Relaxed point defects in AgYTe2 (P-421m)

Each is one defect in a periodic cell, named by the atoms that it adds and removes. Nearby atoms may have rearranged, and its site needn't be the most stable one. Unless it was free, the lattice is the bulk crystal's, which may come from another functional.

One Ag vacancy (Ag15Te32Y16), relaxed in r2SCAN:
63
Lattice="7.1612 7.1612 -9.3357 7.1612 -7.1612 -9.3357 -14.3223 -14.3223 0" pbc="T T T"
Te -2.126 -15.767 -15.326
Te 5.029 -8.609 -15.318
Y -0.062 -10.757 -15.027
Y 7.157 -3.581 -14.956
Ag 3.585 -3.582 -13.996
Ag 10.743 -3.576 -14.011
Ag 10.737 3.582 -13.996
Y -3.58 -14.326 -13.052
Y 3.596 -7.223 -12.98
Te -1.448 -12.19 -12.689
Te 1.414 -9.327 -12.725
Te 5.716 -5.035 -12.681
Te 8.606 -2.136 -12.687
Te -2.133 -15.759 -10.653
Te -5.024 -12.88 -10.657
Te -2.127 -8.608 -10.654
Te 2.127 -5.714 -10.654
Te 5.024 -1.442 -10.657
Te 5.016 -8.622 -10.619
Y 0.006 -10.735 -10.301
Y -0.006 -3.587 -10.301
Y 7.163 -3.599 -10.286
Y 7.159 3.599 -10.286
Ag 3.577 -10.733 -9.392
Ag -3.589 -10.745 -9.279
Ag 0 -7.161 -9.33
Ag 3.589 -3.577 -9.279
Ag 7.161 0 -9.341
Y -3.587 -14.316 -8.37
Y -3.599 -7.163 -8.385
Y 3.599 -7.159 -8.385
Y 3.587 -0.006 -8.37
Te -5.7 -9.306 -8.053
Te 5.7 -5.016 -8.053
Te -5.714 -16.45 -8.018
Te -1.437 -12.189 -8.019
Te 1.442 -9.298 -8.014
Te -1.442 -5.024 -8.014
Te 1.437 -2.133 -8.019
Te 5.714 2.127 -8.018
Te -2.136 -8.606 -5.984
Te -5.035 -5.716 -5.991
Te 2.136 -5.717 -5.984
Te 2.132 1.448 -5.983
Te -9.327 -15.736 -5.946
Te -4.995 -12.909 -5.946
Y -7.099 -10.726 -5.691
Y 0.004 -3.58 -5.62
Ag -7.161 -14.322 -4.668
Ag -7.161 -7.161 -4.682
Ag 0 -7.161 -4.668
Ag -3.582 -3.585 -4.675
Ag 0 0 -4.653
Y -3.581 -7.157 -3.716
Y -10.757 -14.26 -3.645
Te -8.575 -12.156 -3.389
Te -5.713 -9.294 -3.353
Te -1.444 -5.026 -3.351
Te 1.445 -2.126 -3.345
Te -12.178 -12.862 -1.283
Te -5.028 -5.724 -1.317
Ag -10.738 -10.75 -0.057
Ag -7.161 -7.161 0
